Relaxed structures from a DFT study of Al on Si's site next to C on Si's site in Si3N4 (P63/m)

They can include metastable forms, forms that only their symmetry keeps from distorting, and reference structures, such as a clean host or a free molecule. Many lattices were held, and may come from another functional. Learned potentials proposed many of the starting structures, and made any amorphous part.

A supercell with the defect (1 Al, 1 C, 48 N and 34 Si atoms, net moment 1 μB), relaxed in r2SCAN:
84
Lattice="3.8027 -6.5865 -5.8122 3.8027 6.5865 -5.8122 7.6055 0 5.8122" pbc="T T T"
N 6.406 -1.859 -9.462
N 10.107 -0.127 -9.476
N 6.595 2.174 -9.451
N 8.491 -1.936 -8.312
Si 10.031 -1.107 -8.069
Si 5.413 -1.489 -7.968
Si 7.399 2.671 -7.996
Al 7.822 -2.645 -6.658
N 9.99 -0.223 -6.571
Si 9.814 1.509 -6.551
N 6.162 -1.943 -6.542
Si 5.193 1.156 -6.517
N 6.586 2.185 -6.535
N 5.191 -4.609 -5.11
Si 3.601 -3.909 -5.096
N 3.787 -2.198 -5.075
N 8.68 -2.162 -5.08
N 11.455 -2.18 -5.06
Si 5.387 -1.527 -5.095
Si 13.021 -1.487 -5.098
Si 10.039 -1.155 -5.088
N 5.23 0.202 -5.079
N 12.827 0.227 -5.089
N 8.986 1.965 -5.089
Si 7.399 2.661 -5.078
N 7.575 4.385 -5.079
Si 6.232 5.467 -5.058
N 4.659 4.604 -4.912
Si 6.045 -5.007 -3.657
N 7.636 -4.359 -3.671
Si 7.852 -2.641 -3.67
C 3.991 4.623 -3.668
N 10.394 -4.406 -3.639
N 6.23 -2.002 -3.647
N 10.025 -0.191 -3.633
Si 5.209 1.126 -3.616
Si 12.788 1.177 -3.633
Si 9.818 1.521 -3.626
N 3.779 2.067 -3.594
N 6.599 2.165 -3.628
N 11.403 2.205 -3.608
N 10.011 4.608 -3.625
N 5.184 -4.616 -2.195
Si 11.201 -3.902 -2.192
N 3.8 -2.203 -2.176
N 8.626 -2.163 -2.171
N 11.434 -2.185 -2.237
Si 5.407 -1.552 -2.19
Si 2.397 -1.193 -2.161
Si 10.037 -1.151 -2.187
N 5.296 0.164 -2.178
N 12.808 0.234 -2.182
N 8.994 1.979 -2.163
Si 7.399 2.671 -2.181
N 7.572 4.395 -2.185
Si 9.168 5.077 -2.187
N 12.4 4.377 -2.1
N 3.812 2.111 -0.88
Si 2.218 1.501 -0.756
Si 8.994 -5.419 -0.74
N 7.603 -4.402 -0.737
N 10.389 -4.393 -0.737
Si 7.81 -2.684 -0.726
N 6.214 -2.01 -0.721
N 2.354 -0.238 -0.72
N 10.008 -0.213 -0.717
Si 5.203 1.13 -0.748
Si 9.814 1.509 -0.699
N 6.579 2.206 -0.729
N 10.001 4.625 -0.734
N 11.412 2.211 -0.606
Si 11.564 3.937 -0.632
N 8.6 -2.197 0.742
Si 5.384 -1.53 0.72
Si 10.002 -1.182 0.736
N 5.234 0.197 0.717
N 8.972 1.959 0.74
Si 7.396 2.691 0.729
Si 7.799 -2.67 2.216
N 9.901 -0.273 2.197
Si 5.191 1.162 2.162
Si 9.785 1.456 2.194
N 5.216 0.214 3.623
N 8.961 1.954 3.626

A supercell with the defect (1 Al, 1 C, 48 N and 34 Si atoms, net moment 1 μB), relaxed in HSE06:
84
Lattice="3.8027 -6.5865 -5.8122 3.8027 6.5865 -5.8122 7.6055 0 5.8122" pbc="T T T"
N 6.413 -1.853 -9.463
N 10.105 -0.126 -9.476
N 6.594 2.174 -9.452
N 8.49 -1.934 -8.318
Si 10.03 -1.106 -8.071
Si 5.415 -1.487 -7.969
Si 7.398 2.67 -7.996
Al 7.823 -2.647 -6.658
N 9.99 -0.222 -6.572
Si 9.815 1.51 -6.55
N 6.163 -1.941 -6.543
Si 5.19 1.156 -6.517
N 6.586 2.184 -6.535
N 5.19 -4.608 -5.109
Si 3.601 -3.909 -5.096
N 3.787 -2.199 -5.077
N 8.683 -2.163 -5.078
N 11.458 -2.18 -5.06
Si 5.387 -1.529 -5.096
Si 13.023 -1.486 -5.099
Si 10.042 -1.155 -5.088
N 5.227 0.2 -5.079
N 12.826 0.228 -5.088
N 8.986 1.966 -5.088
Si 7.399 2.661 -5.079
N 7.573 4.384 -5.079
Si 6.232 5.468 -5.058
N 4.656 4.608 -4.909
Si 6.045 -5.004 -3.656
N 7.636 -4.358 -3.669
Si 7.854 -2.641 -3.668
C 3.992 4.631 -3.67
N 10.393 -4.407 -3.64
N 6.231 -2.001 -3.647
N 10.026 -0.189 -3.634
Si 5.213 1.119 -3.616
Si 12.786 1.178 -3.632
Si 9.819 1.523 -3.625
N 3.778 2.064 -3.6
N 6.6 2.161 -3.629
N 11.403 2.206 -3.606
N 10.01 4.609 -3.626
N 5.184 -4.615 -2.193
Si 11.201 -3.902 -2.193
N 3.8 -2.205 -2.176
N 8.629 -2.163 -2.169
N 11.437 -2.185 -2.241
Si 5.407 -1.555 -2.191
Si 2.399 -1.194 -2.159
Si 10.04 -1.15 -2.188
N 5.291 0.162 -2.178
N 12.807 0.235 -2.182
N 8.995 1.98 -2.161
Si 7.399 2.67 -2.181
N 7.569 4.394 -2.186
Si 9.166 5.075 -2.188
N 12.401 4.378 -2.099
N 3.811 2.11 -0.885
Si 2.22 1.503 -0.755
Si 8.993 -5.419 -0.74
N 7.603 -4.401 -0.736
N 10.389 -4.393 -0.738
Si 7.812 -2.684 -0.725
N 6.215 -2.009 -0.722
N 2.355 -0.238 -0.72
N 10.01 -0.213 -0.717
Si 5.198 1.13 -0.748
Si 9.816 1.511 -0.698
N 6.578 2.203 -0.73
N 10.002 4.626 -0.735
N 11.412 2.212 -0.601
Si 11.564 3.938 -0.631
N 8.6 -2.196 0.743
Si 5.382 -1.531 0.72
Si 10.004 -1.182 0.735
N 5.231 0.196 0.718
N 8.971 1.957 0.741
Si 7.394 2.691 0.728
Si 7.8 -2.669 2.217
N 9.902 -0.276 2.198
Si 5.189 1.161 2.162
Si 9.779 1.451 2.195
N 5.214 0.213 3.624
N 8.961 1.953 3.627

A supercell with the defect (1 Al, 1 C, 48 N and 34 Si atoms, net moment 1 μB), relaxed in PBEsol:
84
Lattice="3.8027 -6.5865 -5.8122 3.8027 6.5865 -5.8122 7.6055 0 5.8122" pbc="T T T"
N 6.416 -1.875 -9.461
N 10.113 -0.114 -9.477
N 6.58 2.172 -9.451
N 8.503 -1.937 -8.314
Si 10.037 -1.099 -8.07
Si 5.422 -1.508 -7.972
Si 7.383 2.674 -7.996
Al 7.846 -2.643 -6.665
N 9.992 -0.212 -6.572
Si 9.808 1.521 -6.552
N 6.174 -1.958 -6.541
Si 5.183 1.14 -6.516
N 6.572 2.182 -6.535
N 5.178 -4.598 -5.111
Si 3.583 -3.904 -5.095
N 3.787 -2.195 -5.075
N 8.696 -2.164 -5.085
N 11.456 -2.181 -5.058
Si 5.393 -1.539 -5.094
Si 13.03 -1.505 -5.094
Si 10.051 -1.143 -5.089
N 5.22 0.191 -5.074
N 12.824 0.212 -5.088
N 8.979 1.976 -5.09
Si 7.384 2.66 -5.078
N 7.573 4.382 -5.08
Si 6.236 5.473 -5.057
N 4.668 4.599 -4.908
Si 6.036 -4.991 -3.658
N 7.636 -4.36 -3.682
Si 7.868 -2.642 -3.672
C 4.002 4.598 -3.669
N 10.378 -4.411 -3.639
N 6.239 -2.017 -3.647
N 10.03 -0.178 -3.634
Si 5.183 1.131 -3.614
Si 12.778 1.163 -3.632
Si 9.812 1.536 -3.627
N 3.785 2.11 -3.567
N 6.589 2.16 -3.628
N 11.404 2.205 -3.607
N 10.018 4.595 -3.626
N 5.173 -4.607 -2.195
Si 11.183 -3.9 -2.193
N 3.801 -2.202 -2.177
N 8.64 -2.161 -2.172
N 11.434 -2.186 -2.24
Si 5.414 -1.566 -2.192
Si 2.408 -1.177 -2.163
Si 10.047 -1.138 -2.187
N 5.292 0.152 -2.182
N 12.804 0.218 -2.182
N 8.988 1.991 -2.162
Si 7.386 2.671 -2.182
N 7.57 4.393 -2.182
Si 9.173 5.058 -2.187
N 12.416 4.38 -2.101
N 3.81 2.111 -0.889
Si 5.2 1.112 -0.751
Si 2.202 1.514 -0.757
Si 8.985 -5.435 -0.739
N 7.603 -4.404 -0.74
N 10.373 -4.394 -0.736
Si 7.827 -2.686 -0.725
N 6.223 -2.023 -0.722
N 2.352 -0.226 -0.718
N 10.013 -0.198 -0.718
Si 9.81 1.527 -0.698
N 6.565 2.203 -0.729
N 10.012 4.613 -0.734
N 11.414 2.211 -0.605
Si 11.585 3.936 -0.63
N 8.614 -2.191 0.743
Si 5.386 -1.549 0.72
Si 10.013 -1.163 0.736
N 5.229 0.182 0.715
N 8.968 1.976 0.743
Si 7.381 2.693 0.731
Si 7.817 -2.67 2.217
N 9.911 -0.25 2.197
Si 5.18 1.145 2.161
Si 9.802 1.487 2.197
N 5.211 0.198 3.623
N 8.949 1.968 3.625

A supercell with the defect (1 Al, 1 C, 48 N and 34 Si atoms, net moment 1 μB), relaxed in RPBE:
84
Lattice="3.8027 -6.5865 -5.8122 3.8027 6.5865 -5.8122 7.6055 0 5.8122" pbc="T T T"
N 6.411 -1.873 -9.461
N 10.117 -0.115 -9.477
N 6.585 2.169 -9.452
N 8.5 -1.931 -8.31
Si 10.037 -1.098 -8.069
Si 5.419 -1.505 -7.97
Si 7.385 2.672 -7.996
Al 7.843 -2.643 -6.664
N 9.988 -0.214 -6.571
Si 9.808 1.519 -6.552
N 6.175 -1.956 -6.541
Si 5.185 1.142 -6.516
N 6.576 2.18 -6.536
N 5.179 -4.603 -5.111
Si 3.586 -3.906 -5.095
N 3.786 -2.195 -5.076
N 8.69 -2.16 -5.085
N 11.454 -2.181 -5.058
Si 5.393 -1.538 -5.095
Si 13.027 -1.502 -5.096
Si 10.047 -1.145 -5.088
N 5.226 0.192 -5.075
N 12.827 0.214 -5.088
N 8.977 1.97 -5.09
Si 7.386 2.659 -5.078
N 7.574 4.382 -5.081
Si 6.237 5.474 -5.059
N 4.668 4.605 -4.912
Si 6.038 -4.993 -3.658
N 7.637 -4.359 -3.68
Si 7.866 -2.64 -3.672
C 4 4.61 -3.668
N 10.382 -4.413 -3.639
N 6.239 -2.013 -3.648
N 10.025 -0.18 -3.634
Si 5.189 1.128 -3.614
Si 12.78 1.164 -3.632
Si 9.812 1.533 -3.626
N 3.784 2.105 -3.572
N 6.589 2.161 -3.629
N 11.404 2.205 -3.606
N 10.019 4.6 -3.626
N 5.173 -4.612 -2.196
Si 11.186 -3.902 -2.192
N 3.801 -2.202 -2.177
N 8.635 -2.157 -2.171
N 11.432 -2.186 -2.239
Si 5.414 -1.564 -2.192
Si 2.405 -1.18 -2.163
Si 10.044 -1.139 -2.187
N 5.3 0.153 -2.181
N 12.807 0.22 -2.181
N 8.986 1.986 -2.162
Si 7.387 2.67 -2.182
N 7.57 4.393 -2.182
Si 9.173 5.061 -2.187
N 12.412 4.381 -2.101
N 3.812 2.112 -0.888
Si 5.201 1.115 -0.75
Si 2.205 1.512 -0.757
Si 8.987 -5.433 -0.739
N 7.603 -4.404 -0.739
N 10.377 -4.397 -0.736
Si 7.824 -2.685 -0.726
N 6.223 -2.02 -0.722
N 2.35 -0.227 -0.72
N 10.009 -0.2 -0.718
Si 9.809 1.524 -0.697
N 6.567 2.204 -0.729
N 10.011 4.617 -0.734
N 11.414 2.211 -0.602
Si 11.582 3.937 -0.631
N 8.61 -2.19 0.742
Si 5.387 -1.545 0.72
Si 10.009 -1.166 0.736
N 5.235 0.184 0.715
N 8.966 1.971 0.743
Si 7.383 2.692 0.731
Si 7.814 -2.669 2.217
N 9.903 -0.254 2.197
Si 5.183 1.147 2.161
Si 9.797 1.48 2.196
N 5.217 0.2 3.623
N 8.95 1.964 3.625
